Relaxed structures from a DFT study of Si on N's site in InAl7N8 (Cm)

They can include metastable forms and reference structures, such as a clean host or a free molecule. Learned potentials proposed many of the starting structures, and made any amorphous part.

A periodic cell (Al28In4N31Si, charge -1), relaxed in r2SCAN:
64
Lattice="-5.0701 6.3149 5.4776 5.0701 6.3149 -5.4776 -5.1002 6.3149 -5.4806" pbc="T T T"
Al -0.004 11.012 -8.136
N -0.714 9.436 -7.405
Al -2.603 9.423 -7.265
Al -2.515 12.628 -7.344
N -0.6 12.628 -7.306
Al -2.603 15.833 -7.265
N -3.069 6.313 -5.465
Si 1.869 6.313 -5.465
In 0.059 9.366 -5.457
Al -5.1 9.509 -5.458
N -3.188 9.466 -5.473
N 2.152 9.571 -5.461
In -5.031 12.628 -5.491
N -2.932 12.628 -5.499
Al -0.032 12.628 -5.454
Al -5.1 15.747 -5.458
N -3.188 15.79 -5.473
Al -0.44 6.313 -5.427
Al -2.513 11.012 -4.604
Al -2.513 14.244 -4.603
Al -2.697 7.91 -4.489
N -5.744 10.967 -4.477
N -0.641 11.123 -4.52
N -5.744 14.289 -4.477
N -0.846 7.828 -4.402
N -5.63 8.084 -4.408
Al 2.66 8.112 -4.386
N -5.63 17.171 -4.407
N -3.176 10.991 -2.836
Al 0.009 11.034 -2.774
N -3.176 14.265 -2.836
N -3.196 4.72 -2.65
Al -0.029 4.747 -2.73
Al -5.074 7.929 -2.659
N -3.196 7.907 -2.65
Al -0.029 7.88 -2.73
Al -5.103 11.058 -2.73
Al -5.103 14.198 -2.729
N 1.903 4.682 -2.634
N 1.903 7.945 -2.634
Al -2.501 12.628 -2.115
N -0.613 12.628 -2.089
N -0.695 6.313 -1.949
N -5.785 9.505 -1.928
N -5.811 12.628 -1.874
Al -2.491 3.139 -1.822
N -0.581 3.142 -1.817
Al -2.589 6.313 -1.805
Al -2.491 9.488 -1.822
N -0.582 9.484 -1.817
Al -7.702 12.628 -1.843
N -3.156 6.313 0.031
N -2.918 9.37 0.016
In -5.011 9.575 0.02
In -0.237 12.628 -0.019
Al -2.515 4.792 0.954
N -5.711 7.819 0.958
Al -2.514 7.835 0.955
Al -7.767 11.031 0.989
Al -2.41 10.83 1.092
N -5.916 11.113 1.076
N -3.171 4.737 2.743
Al -5.06 7.908 2.703
N -3.171 7.889 2.744

A periodic cell (Al28In4N31Si, charge +1, atomic moments summing to 1 μB), relaxed in r2SCAN:
64
Lattice="-5.0701 6.3149 5.4776 5.0701 6.3149 -5.4776 -5.1002 6.3149 -5.4806" pbc="T T T"
Al 0.009 11.026 -8.133
N -0.724 9.45 -7.424
Al -2.61 9.422 -7.259
Al -2.508 12.627 -7.3
N -0.594 12.628 -7.297
Al -2.612 15.833 -7.263
N -2.904 6.313 -5.478
Si 1.768 6.314 -5.475
In 0.036 9.419 -5.475
Al -5.097 9.501 -5.464
N -3.18 9.463 -5.462
N 2.143 9.487 -5.457
In -5.058 12.628 -5.486
N -2.956 12.629 -5.477
Al -5.098 15.756 -5.464
N -3.181 15.793 -5.465
Al -0.032 12.628 -5.448
Al -2.525 11.021 -4.599
Al -2.525 14.237 -4.601
Al -2.647 7.951 -4.464
N -5.761 10.946 -4.491
N -0.654 11.138 -4.502
N -5.76 14.311 -4.49
N -0.772 7.827 -4.421
N -5.621 8.038 -4.427
N -5.623 17.219 -4.426
Al 2.706 8.125 -4.304
Al -5.114 11.039 -2.752
N -3.186 10.988 -2.819
Al -0.011 11.033 -2.763
Al -5.113 14.218 -2.752
N -3.185 14.268 -2.821
N -3.179 4.715 -2.654
Al -0.02 4.748 -2.715
Al -5.061 7.916 -2.655
N -3.18 7.912 -2.654
Al -0.02 7.878 -2.716
N 1.906 4.699 -2.624
N 1.906 7.924 -2.627
Al -2.535 12.628 -2.18
N -0.693 6.313 -1.956
N -0.66 12.628 -2.02
N -5.795 9.492 -1.947
Al -7.692 12.629 -1.924
N -5.8 12.629 -1.915
Al -2.483 3.136 -1.824
N -0.579 3.143 -1.815
Al -2.577 6.314 -1.806
Al -2.484 9.49 -1.822
N -0.579 9.482 -1.815
N -3.154 6.313 0.025
In -5.035 9.524 0.001
N -2.929 9.454 0.022
Al -5.821 12.627 -0.009
In -0.048 12.628 -0.016
Al -2.527 4.769 0.943
Al -2.526 7.857 0.942
N -5.724 7.803 0.975
Al -7.719 10.988 1.013
N -5.844 11.113 1.059
Al -2.366 10.817 1.175
N -3.189 4.734 2.736
Al -5.08 7.908 2.714
N -3.188 7.894 2.735

A periodic cell (Al28In4N31Si, charge +3), relaxed in r2SCAN:
64
Lattice="-5.0701 6.3149 5.4776 5.0701 6.3149 -5.4776 -5.1002 6.3149 -5.4806" pbc="T T T"
Al 0.11 11.082 -7.991
N -0.767 9.503 -7.486
Al -2.492 12.639 -7.256
N -0.577 12.664 -7.275
Al -2.613 15.805 -7.323
Al -2.651 9.39 -7.164
Al -0.892 6.379 -5.521
In 0.009 9.444 -5.493
N 2.12 9.397 -5.473
In -5.083 12.637 -5.483
N -2.978 12.654 -5.45
N -3.136 15.751 -5.497
N -3.216 9.453 -5.404
Al -2.542 11.044 -4.594
Al -2.531 14.219 -4.552
N -0.789 7.856 -4.454
N -5.791 10.958 -4.497
N -0.663 11.165 -4.519
N -5.81 14.365 -4.508
N -5.677 8.028 -4.439
Al -2.656 7.976 -4.416
Al 2.641 7.96 -4.381
N -5.28 17.222 -4.406
Al -0.019 7.875 -2.759
N -3.211 10.996 -2.838
Al -5.128 11.054 -2.767
Al -0.041 11.054 -2.775
Al -5.133 14.245 -2.764
N -3.213 14.259 -2.769
Al 0.122 4.798 -2.703
Al -5.071 7.937 -2.667
N 1.899 7.874 -2.686
N -3.099 4.728 -2.627
N -3.183 7.934 -2.614
N 2 4.682 -2.488
Al -2.668 12.607 -2.056
N -0.668 6.32 -1.978
N -5.798 9.509 -1.955
Al -7.697 12.608 -1.961
N -0.757 12.636 -2.009
N -0.557 3.189 -1.853
Al -2.472 9.542 -1.855
N -5.8 12.663 -1.917
Al -2.454 3.132 -1.826
Al -2.529 6.341 -1.798
N -0.574 9.481 -1.848
Al 0.034 9.383 -0.071
In -0.114 12.681 -0.06
Al -0.028 3.2 0.022
Al -5.097 6.342 0.043
N -3.155 6.341 0.025
In -5.12 9.518 -0.004
N -2.869 9.776 0.041
N -7.946 12.59 0.024
Si -3.425 11.816 0.152
Al -2.549 4.73 0.93
N -5.035 11.422 0.882
N -5.717 7.834 0.999
Al -2.559 7.876 0.961
Al -8.31 10.989 0.992
Al -1.985 10.646 1.518
N -3.216 4.726 2.723
Al -5.104 7.915 2.741
N -3.208 7.896 2.752

A periodic cell (Al28In4N31Si, charge +3, atomic moments summing to 1 μB), relaxed in r2SCAN:
64
Lattice="-5.0701 6.3149 5.4776 5.0701 6.3149 -5.4776 -5.1002 6.3149 -5.4806" pbc="T T T"
Al 0.024 11.052 -8.026
N -0.73 9.459 -7.435
Al -2.475 12.641 -7.268
N -0.579 12.654 -7.274
Al -2.605 15.814 -7.279
Al -2.607 9.404 -7.21
Al -0.962 6.391 -5.494
In 4.955 6.385 -5.527
In 0.019 9.451 -5.469
N 2.128 9.482 -5.486
In -5.065 12.608 -5.496
N -2.962 12.638 -5.458
N -3.166 15.749 -5.479
N -3.217 9.477 -5.436
Al -2.542 11.042 -4.564
Al -2.519 14.222 -4.558
N -5.773 10.951 -4.472
N -0.67 11.167 -4.491
N -5.749 14.299 -4.474
N -0.822 7.871 -4.435
N -5.702 8.041 -4.437
Al -2.684 7.999 -4.422
Al 2.617 8.111 -4.36
N -5.383 17.213 -4.439
N -3.2 11.002 -2.753
Al -0.022 11.038 -2.762
N -3.179 14.247 -2.751
N -3.156 4.718 -2.657
Al 0.133 4.802 -2.722
Al -5.086 7.93 -2.658
Al -0.034 7.879 -2.747
N 1.896 7.895 -2.66
Al -5.126 11.044 -2.735
Al -5.102 14.22 -2.734
N 2.044 4.702 -2.618
N -3.204 7.916 -2.639
Al -2.569 12.618 -2.085
N -0.678 6.304 -1.989
Al -7.696 12.605 -1.96
N -0.701 12.642 -2.009
N -0.545 3.205 -1.871
N -5.797 9.501 -1.924
N -5.782 12.647 -1.873
Al -2.457 3.156 -1.837
Al -2.56 6.317 -1.814
Al -2.478 9.475 -1.811
N -0.577 9.473 -1.838
Al 0.014 9.342 -0.057
Al -0.029 3.211 0.012
Al -5.093 6.335 0.047
N -3.152 6.293 0.016
N -2.852 9.406 0.039
In -4.993 9.52 -0.004
N -7.971 12.591 0.026
Si -3.526 12.295 0.281
Al -2.536 4.753 0.934
Al -2.516 7.799 0.949
N -4.999 11.471 0.857
N -5.714 7.848 0.987
Al -8.35 10.984 0.983
Al -2.13 10.596 1.26
N -3.199 4.718 2.734
Al -5.075 7.926 2.718
N -3.184 7.885 2.753

A periodic cell (Al28In4N31Si, atomic moments summing to 0.5 μB), relaxed in r2SCAN:
64
Lattice="-5.0701 6.3149 5.4776 5.0701 6.3149 -5.4776 -5.1002 6.3149 -5.4806" pbc="T T T"
Al 0.01 11.017 -8.134
N -0.718 9.444 -7.417
Al -2.61 9.43 -7.28
Al -2.512 12.631 -7.319
N -0.599 12.625 -7.3
Al -2.605 15.834 -7.25
N -2.988 6.317 -5.473
Si 1.792 6.343 -5.469
Al -0.566 6.356 -5.457
In 0.044 9.39 -5.463
Al -5.109 9.505 -5.465
N -3.197 9.47 -5.487
N 2.148 9.518 -5.455
In -5.049 12.626 -5.488
N -2.947 12.624 -5.486
Al -0.033 12.627 -5.451
Al -5.082 15.749 -5.459
N -3.171 15.788 -5.451
Al -2.521 11.008 -4.609
Al -2.519 14.229 -4.586
Al -2.691 7.937 -4.481
N -5.758 10.955 -4.485
N -0.649 11.132 -4.51
N -5.749 14.303 -4.484
N -0.847 7.861 -4.392
N -5.638 8.06 -4.418
N -5.6 17.195 -4.419
Al 2.666 8.112 -4.316
N -3.185 10.968 -2.84
Al 0.004 11.03 -2.769
N -3.176 14.236 -2.795
N -3.18 4.711 -2.651
N 1.912 4.708 -2.671
Al -0.023 4.752 -2.731
Al -5.073 7.919 -2.657
N -3.198 7.903 -2.65
Al -0.033 7.885 -2.72
Al -5.114 11.046 -2.742
Al -5.11 14.201 -2.738
N 1.898 7.941 -2.607
Al -2.505 12.573 -2.14
N -0.629 12.625 -2.056
N -0.693 6.314 -1.953
N -5.792 9.495 -1.937
Al -7.697 12.629 -1.881
N -5.814 12.628 -1.902
Al -2.484 3.133 -1.82
N -0.579 3.145 -1.823
Al -2.583 6.311 -1.806
Al -2.488 9.477 -1.827
N -0.58 9.487 -1.807
N -3.155 6.313 0.028
N -2.926 9.419 0.016
In -5.03 9.547 0.012
In -0.135 12.631 -0.02
Al -2.524 4.777 0.949
Al -2.52 7.85 0.946
N -5.719 7.809 0.968
Al -7.73 11.023 0.999
Al -2.347 10.83 1.099
N -5.865 11.131 1.056
N -3.179 4.731 2.743
Al -5.069 7.906 2.707
N -3.18 7.894 2.734

A periodic cell (Al28In4N31Si, charge +2, atomic moments summing to 0.5 μB), relaxed in r2SCAN:
64
Lattice="-5.0701 6.3149 5.4776 5.0701 6.3149 -5.4776 -5.1002 6.3149 -5.4806" pbc="T T T"
Al 0.014 11.03 -8.023
N -0.716 9.437 -7.408
Al -2.478 12.627 -7.271
N -0.578 12.647 -7.276
Al -2.61 15.814 -7.279
Al -2.597 9.393 -7.21
Al -0.908 6.392 -5.51
In 0.04 9.431 -5.454
N 2.147 9.484 -5.478
In -5.055 12.604 -5.495
N -2.953 12.636 -5.456
N -3.174 15.753 -5.486
N -3.212 9.466 -5.431
Al -2.537 11.034 -4.565
Al -2.517 14.231 -4.569
N -5.769 10.945 -4.477
N -0.663 11.162 -4.497
N -5.744 14.28 -4.474
N -0.831 7.868 -4.425
N -5.684 8.043 -4.435
Al -2.688 7.98 -4.424
Al 2.627 8.083 -4.363
N -5.375 17.193 -4.419
N -3.205 10.999 -2.77
Al -0.037 11.043 -2.759
N -3.182 14.269 -2.787
N -3.159 4.723 -2.651
Al 0.155 4.802 -2.729
Al -5.083 7.927 -2.655
Al -0.033 7.873 -2.744
N 1.897 7.895 -2.656
Al -5.131 11.043 -2.738
Al -5.102 14.213 -2.735
N 2.046 4.676 -2.563
N -3.203 7.913 -2.632
Al -2.627 12.639 -2.061
N -0.675 6.298 -1.984
N -0.727 12.646 -2.015
N -0.552 3.204 -1.872
N -5.798 9.498 -1.921
Al -7.711 12.602 -1.949
N -5.817 12.638 -1.904
Al -2.462 3.156 -1.84
Al -2.559 6.316 -1.807
Al -2.481 9.482 -1.806
N -0.58 9.472 -1.836
Al -0.02 3.205 0.008
Al -5.091 6.336 0.046
N -3.15 6.3 0.025
Al -0.01 9.344 -0.041
N -2.832 9.409 0.047
In -4.972 9.539 0
N -7.967 12.588 0.026
In -0.169 12.672 -0.043
Si -3.46 12.34 0.2
Al -2.532 4.755 0.936
N -4.962 11.479 0.858
Al -2.51 7.817 0.959
N -5.71 7.855 0.978
Al -8.362 10.989 0.982
Al -2.192 10.735 1.228
N -3.211 4.716 2.732
Al -5.085 7.924 2.719
N -3.195 7.878 2.756

A periodic cell (Al28In4N31Si, charge +2, atomic moments summing to 1.5 μB), relaxed in r2SCAN:
64
Lattice="-5.0701 6.3149 5.4776 5.0701 6.3149 -5.4776 -5.1002 6.3149 -5.4806" pbc="T T T"
Al 0.002 11.031 -8.139
N -0.728 9.458 -7.43
Al -2.61 9.432 -7.263
Al -2.501 12.628 -7.306
N -0.594 12.628 -7.296
Al -2.61 15.824 -7.263
N -2.891 6.313 -5.473
In 0.019 9.435 -5.479
Al -5.096 9.508 -5.468
N -3.183 9.476 -5.463
N 2.129 9.514 -5.471
In -5.065 12.628 -5.491
N -2.961 12.628 -5.482
Al -5.096 15.748 -5.468
N -3.183 15.78 -5.463
Al -0.832 6.313 -5.447
Si 1.675 6.313 -5.449
Al -0.035 12.628 -5.446
Al -2.527 11.029 -4.592
Al -2.528 14.227 -4.592
Al -2.653 7.97 -4.461
N -5.756 10.946 -4.48
N -0.66 11.146 -4.488
N -5.756 14.31 -4.48
N -0.777 7.839 -4.418
N -5.637 8.03 -4.441
N -5.637 17.227 -4.441
Al 2.712 8.201 -4.324
N -3.178 11.008 -2.779
Al 0.008 11.027 -2.76
N -3.179 14.248 -2.779
N -3.186 4.711 -2.663
Al -0.027 4.749 -2.716
N 1.907 4.718 -2.67
Al -5.068 7.91 -2.662
N -3.186 7.915 -2.663
Al -0.027 7.877 -2.716
N 1.907 7.908 -2.671
Al -5.111 11.035 -2.741
Al -5.111 14.221 -2.741
Al -2.458 12.628 -2.21
N -0.698 6.313 -1.96
N -5.799 9.484 -1.953
N -0.625 12.628 -2.006
Al -7.68 12.628 -1.922
N -5.757 12.628 -1.87
Al -2.477 3.15 -1.824
N -0.572 3.147 -1.815
Al -2.584 6.313 -1.813
Al -2.477 9.477 -1.824
N -0.572 9.48 -1.815
N -3.157 6.313 0.02
N -2.941 9.428 0.007
In -5.051 9.506 -0.002
In -0.016 12.628 -0.013
Al -2.522 4.785 0.937
Al -2.523 7.842 0.937
N -5.73 7.796 0.99
Al -7.723 10.971 1.016
N -5.847 11.101 1.06
Al -2.358 10.74 1.154
N -3.171 4.733 2.736
Al -5.062 7.914 2.718
N -3.171 7.894 2.737

A periodic cell (Al28In4N31Si, charge +5), relaxed in r2SCAN:
64
Lattice="-5.0701 6.3149 5.4776 5.0701 6.3149 -5.4776 -5.1002 6.3149 -5.4806" pbc="T T T"
Al 0.139 11.17 -8.033
N -0.83 9.562 -7.563
Al -2.601 15.814 -7.382
Al -2.485 12.676 -7.335
N -0.585 12.696 -7.287
Al -2.749 9.443 -7.182
N -2.856 6.3 -5.46
Al -0.855 6.373 -5.487
In 4.982 6.373 -5.516
N 2.083 9.446 -5.507
In -0.029 9.484 -5.521
N -3.008 12.641 -5.513
N -3.067 15.733 -5.526
N -3.236 9.512 -5.414
Al -0.055 12.64 -5.448
Al -2.526 14.185 -4.562
N -0.774 7.877 -4.478
N -5.727 8.036 -4.459
Al 2.591 8.007 -4.453
N -5.792 11.007 -4.482
Al -2.572 11.083 -4.543
N -0.7 11.173 -4.512
N -5.879 14.492 -4.477
Al -2.641 8.001 -4.433
N -5.19 17.209 -4.449
N 2.039 4.751 -2.891
Al -0.026 7.906 -2.783
Al -0.031 11.07 -2.783
N -3.071 4.75 -2.651
Al -0.05 4.791 -2.679
N 1.889 7.885 -2.746
Al -5.078 7.961 -2.701
Al -5.125 11.092 -2.746
N -3.21 11.072 -2.714
Al -5.114 14.232 -2.724
N -3.207 14.255 -2.746
N -3.186 7.983 -2.627
N -0.675 6.364 -1.967
N -5.798 9.528 -2.005
Al -2.564 12.653 -2.024
N -0.713 12.651 -1.988
N -0.58 9.498 -1.86
Al -7.677 12.626 -1.938
N -5.758 12.683 -1.874
Al -2.46 3.16 -1.83
N -0.543 3.194 -1.826
Al -2.545 6.377 -1.822
Al -2.483 9.565 -1.789
Al 0.148 9.397 -0.164
N -3.183 6.314 -0.011
In -0.017 6.378 0.008
In -5.235 9.463 -0.049
Al -0.056 3.224 0.051
N -2.908 9.743 0.158
Si -3.408 11.424 0.798
Al -2.56 4.744 0.92
Al -2.68 7.81 0.922
N -5.159 11.316 0.934
N -5.721 7.797 1.016
Al -8.236 10.99 0.965
Al -1.558 9.924 1.606
N -3.209 4.757 2.715
Al -5.101 7.92 2.747
N -3.199 7.925 2.744

A periodic cell (Al28In4N31Si, charge +4, atomic moments summing to 0.5 μB), relaxed in r2SCAN:
64
Lattice="-5.0701 6.3149 5.4776 5.0701 6.3149 -5.4776 -5.1002 6.3149 -5.4806" pbc="T T T"
Al 0.132 11.149 -8.01
N -0.814 9.546 -7.554
Al -2.609 15.803 -7.351
Al -2.49 12.628 -7.309
N -0.58 12.689 -7.275
Al -2.726 9.415 -7.139
Al -0.87 6.384 -5.506
In 4.959 6.377 -5.522
N 2.096 9.42 -5.494
In -0.016 9.475 -5.523
N -3.003 12.65 -5.485
N -3.107 15.737 -5.508
N -3.237 9.477 -5.384
Al -0.046 12.651 -5.443
Al -2.566 11.069 -4.564
N -0.779 7.877 -4.474
N -5.797 10.998 -4.489
N -0.687 11.172 -4.52
Al -2.532 14.194 -4.55
N -5.886 14.481 -4.484
N -5.709 8.042 -4.444
Al -2.647 7.982 -4.416
Al 2.609 7.985 -4.412
N -5.223 17.224 -4.429
Al -0.017 7.888 -2.777
N -3.215 11.028 -2.784
Al -5.129 11.077 -2.756
Al -0.041 11.067 -2.782
N 2.036 4.676 -2.659
Al 0.109 4.792 -2.709
N 1.895 7.873 -2.712
Al -5.077 7.955 -2.679
Al -5.128 14.247 -2.748
N -3.216 14.251 -2.749
N -3.085 4.738 -2.64
N -3.183 7.954 -2.614
N -0.657 6.332 -1.984
N -5.8 9.524 -1.974
Al -2.637 12.615 -2.002
N -0.746 12.642 -1.995
N -0.577 9.489 -1.863
Al -7.69 12.614 -1.945
N -5.781 12.683 -1.901
Al -2.45 3.148 -1.832
N -0.544 3.199 -1.843
Al -2.524 6.351 -1.816
Al -2.476 9.553 -1.829
Al 0.09 9.402 -0.129
Al -0.053 3.222 0.039
N -3.171 6.321 0.002
In -0.011 6.373 0.002
In -5.188 9.502 -0.014
N -7.93 12.6 0.022
N -2.885 9.808 0.091
Si -3.367 11.633 0.364
Al -2.56 4.733 0.925
Al -2.64 7.817 0.945
N -5.048 11.394 0.888
N -5.719 7.817 1.009
Al -8.271 10.987 0.979
Al -1.724 10.13 1.634
N -3.216 4.74 2.719
Al -5.114 7.916 2.751
N -3.212 7.907 2.753

A periodic cell (Al28In4N31Si, charge -1), relaxed in r2SCAN:
64
Lattice="-5.0701 6.3149 5.4776 5.0701 6.3149 -5.4776 -5.1002 6.3149 -5.4806" pbc="T T T"
Al 0.071 10.779 -8.351
N -0.745 9.361 -7.47
Al -2.62 9.497 -7.325
Al -2.766 12.632 -7.317
Si -0.505 12.631 -7.272
Al -2.62 15.766 -7.325
N -2.978 6.317 -5.46
Al -0.013 6.317 -5.464
Al -5.09 9.532 -5.488
N -3.147 9.507 -5.475
N 2.088 9.497 -5.473
In -0.022 9.577 -5.524
Al -5.09 15.731 -5.489
N -3.147 15.756 -5.475
In -5.092 6.316 -5.357
N 1.935 6.317 -5.441
N -3.111 12.631 -5.437
Al -2.498 7.922 -4.578
N -5.772 8.101 -4.557
N -5.772 17.162 -4.557
N -0.642 7.812 -4.546
Al 2.516 7.914 -4.519
N -5.726 10.945 -4.457
Al -2.563 11.085 -4.511
Al -2.563 14.178 -4.511
N -5.726 14.318 -4.457
N -0.692 11.139 -4.32
Al -4.999 8.169 -2.873
N -3.093 4.605 -2.795
Al -0.108 4.743 -2.775
Al -0.107 7.89 -2.775
N -3.093 8.028 -2.795
N 1.789 4.719 -2.748
N 1.789 7.915 -2.748
Al -5.084 11.103 -2.722
N -3.181 11.063 -2.688
Al -5.084 14.16 -2.722
N -3.181 14.2 -2.688
Al -0.007 11.051 -2.623
N -0.824 6.317 -2.024
N -5.815 9.587 -1.992
Al -2.805 6.317 -1.858
N -0.68 12.631 -1.874
Al -2.476 3.126 -1.816
N -0.582 3.179 -1.798
Al -2.477 9.508 -1.815
N -0.583 9.454 -1.798
Al -7.594 12.632 -1.813
N -5.676 12.632 -1.816
Al -2.566 12.632 -1.798
In -0.118 6.317 -0.064
In -5.092 9.371 -0.046
N -2.982 9.451 0.005
N -3.047 6.316 0.143
Al -4.983 6.316 0.354
Al -7.568 11.026 0.9
N -5.712 11.137 0.932
Al -2.496 4.713 0.995
Al -2.496 7.92 0.994
Al -2.554 11.035 0.958
N -5.762 7.809 1.158
N -3.173 4.753 2.791
N -3.173 7.881 2.79
Al -5.077 7.897 2.855

A periodic cell (Al28In4N31Si, charge +1), relaxed in r2SCAN:
64
Lattice="-5.0701 6.3149 5.4776 5.0701 6.3149 -5.4776 -5.1002 6.3149 -5.4806" pbc="T T T"
Al -0.027 10.793 -8.263
Al -3.017 12.63 -7.573
N -0.742 9.333 -7.439
Al -2.614 9.458 -7.323
Al -2.615 15.802 -7.323
Si -0.797 12.63 -6.989
N -2.769 12.63 -5.662
N -2.991 6.316 -5.473
Al -0.038 6.315 -5.454
N 1.928 6.315 -5.452
Al -5.081 9.507 -5.464
N -3.142 9.494 -5.472
In 0.005 9.522 -5.498
N 2.114 9.505 -5.489
Al -5.081 15.753 -5.463
N -3.142 15.766 -5.472
In -5.092 6.315 -5.393
Al -2.545 7.894 -4.56
Al 2.529 7.926 -4.57
N -0.688 7.801 -4.517
N -5.761 8.067 -4.499
N -5.666 10.963 -4.469
Al -2.469 11.038 -4.538
Al -2.469 14.222 -4.537
N -5.666 14.297 -4.469
N -5.762 17.194 -4.499
N -0.621 11.121 -4.318
Al -0.105 4.69 -2.785
N 1.784 4.653 -2.817
Al -0.105 7.941 -2.785
N 1.784 7.978 -2.817
Al -5.098 8.152 -2.786
N -3.185 4.711 -2.73
N -3.185 7.92 -2.73
Al -5.057 11.104 -2.718
N -3.153 11.058 -2.737
Al -5.057 14.157 -2.718
N -3.153 14.202 -2.737
Al 0.011 11.041 -2.604
N -0.67 6.315 -2
N -5.812 9.612 -1.962
N -0.675 12.63 -1.887
Al -2.498 3.144 -1.827
N -0.596 3.176 -1.782
Al -2.619 6.316 -1.811
Al -2.498 9.486 -1.827
N -0.597 9.454 -1.781
Al -7.571 12.63 -1.817
N -5.653 12.63 -1.814
Al -2.559 12.63 -1.82
In 0.031 6.315 -0.035
In -5.065 9.423 -0.019
N -2.956 9.44 -0.012
N -2.987 6.315 0.109
Al -4.837 6.315 0.485
Al -2.541 11.019 0.907
Al -7.616 11.052 0.917
Al -2.449 4.711 0.986
Al -2.449 7.92 0.986
N -5.758 11.144 0.961
N -5.691 7.824 1.16
N -3.154 4.766 2.771
N -3.154 7.865 2.771
Al -5.059 7.904 2.873

A periodic cell (Al28In4N31Si, charge +1, atomic moments summing to 1.1 μB), relaxed in r2SCAN:
64
Lattice="-5.0701 6.3149 5.4776 5.0701 6.3149 -5.4776 -5.1002 6.3149 -5.4806" pbc="T T T"
Al 0.088 10.725 -8.407
N -0.735 9.411 -7.442
Al -2.911 12.63 -7.379
Al -2.623 9.481 -7.314
Al -2.624 15.78 -7.314
Si -0.582 12.63 -7.186
N -2.978 6.315 -5.469
Al -0.013 6.315 -5.453
N -3.144 9.492 -5.463
In 0.005 9.529 -5.488
N 2.108 9.497 -5.472
N -3.023 12.63 -5.486
N -3.145 15.768 -5.463
In -5.082 6.316 -5.428
N 1.936 6.315 -5.444
Al -2.507 7.899 -4.575
N -5.762 8.07 -4.559
N -5.762 17.19 -4.559
N -0.655 7.798 -4.52
Al 2.525 7.91 -4.541
Al -2.536 11.066 -4.515
Al -2.536 14.194 -4.515
N -5.7 10.928 -4.442
N -5.7 14.332 -4.442
N -0.664 11.135 -4.35
Al -4.983 8.22 -2.93
N -3.132 4.681 -2.75
Al -0.084 4.726 -2.772
N 1.814 4.701 -2.762
Al -0.084 7.905 -2.772
N 1.814 7.929 -2.762
N -3.132 7.95 -2.75
N -3.172 11.045 -2.699
Al -5.073 11.091 -2.704
Al -5.073 14.169 -2.704
N -3.172 14.215 -2.699
Al -0.002 11.045 -2.634
N -0.72 6.315 -1.99
N -5.806 9.534 -1.964
N -0.685 12.63 -1.911
Al -2.478 3.134 -1.808
N -0.584 3.18 -1.806
Al -2.638 6.315 -1.813
Al -2.478 9.497 -1.808
N -0.585 9.45 -1.806
Al -7.586 12.63 -1.819
N -5.667 12.63 -1.808
Al -2.569 12.63 -1.808
Al 0.015 3.209 -0.016
In -0.067 6.315 -0.002
In -5.065 9.416 -0.01
N -2.962 9.449 0.006
Al 0.015 9.422 -0.016
N -3.005 6.315 0.127
Al -4.894 6.315 0.428
Al -7.577 11.046 0.902
Al -2.545 11.036 0.937
Al -2.469 4.703 1.001
Al -2.469 7.928 1.001
N -5.725 11.148 0.957
N -5.734 7.81 1.128
N -3.162 4.752 2.785
Al -5.072 7.9 2.843
N -3.162 7.879 2.785

A periodic cell (Al28In4N31Si, charge +3), relaxed in r2SCAN:
64
Lattice="-5.0701 6.3149 5.4776 5.0701 6.3149 -5.4776 -5.1002 6.3149 -5.4806" pbc="T T T"
In -0.061 12.626 -10.909
Al -0.094 10.942 -8.314
N -0.793 9.492 -7.386
Al -2.68 12.59 -7.387
Al -2.685 9.44 -7.254
Al 2.473 9.439 -7.347
Al -2.634 15.701 -7.298
In 0.032 9.48 -5.456
N 2.151 9.46 -5.48
In -5.095 12.591 -5.457
N -2.95 12.591 -5.524
Al -5.104 15.729 -5.455
N -3.155 15.73 -5.454
Al -0.029 6.315 -5.409
N 1.91 6.281 -5.435
N -3.291 9.418 -5.311
Al -2.512 7.757 -4.573
N -5.736 8.092 -4.572
N -0.682 7.782 -4.453
Al 2.563 7.871 -4.522
Al -2.503 11.055 -4.539
Al -2.56 14.165 -4.508
N -5.792 17.192 -4.534
N -5.678 10.829 -4.377
N -0.634 11.176 -4.449
N -5.728 14.284 -4.439
Al -4.485 9.141 -3.604
Al -0.072 4.757 -2.782
N -3.275 4.723 -2.701
N 1.838 4.691 -2.71
N -3.355 7.855 -2.699
Al -0.046 7.853 -2.715
N 1.857 7.855 -2.742
N -3.289 10.876 -2.727
Al -0.007 11.029 -2.682
Al -5.135 14.231 -2.692
N -3.238 14.164 -2.702
Al -5.198 11.168 -2.597
N -0.691 3.179 -1.966
Si -5.159 7.37 -1.991
N -5.731 9.236 -2.017
N -0.754 6.291 -1.942
N -0.745 12.574 -1.929
N -0.6 9.422 -1.812
Al -7.65 12.605 -1.787
Al -2.622 12.594 -1.8
Al -2.625 6.243 -1.735
Al -2.474 9.434 -1.706
N -5.727 12.671 -1.749
Al -0.294 3.189 -0.223
N -8.101 12.563 0.016
In -5.087 9.422 0.063
N -2.988 9.411 0.061
N -3.018 6.26 0.157
Al -4.938 6.402 0.25
Al -7.651 11.008 0.941
Al -2.506 4.673 1.029
Al -2.496 7.876 1.039
Al -2.559 11.005 0.959
N -5.777 11.155 0.967
N -5.782 7.79 1.119
N -3.135 4.689 2.816
Al -5.125 7.841 2.807
N -3.208 7.85 2.83
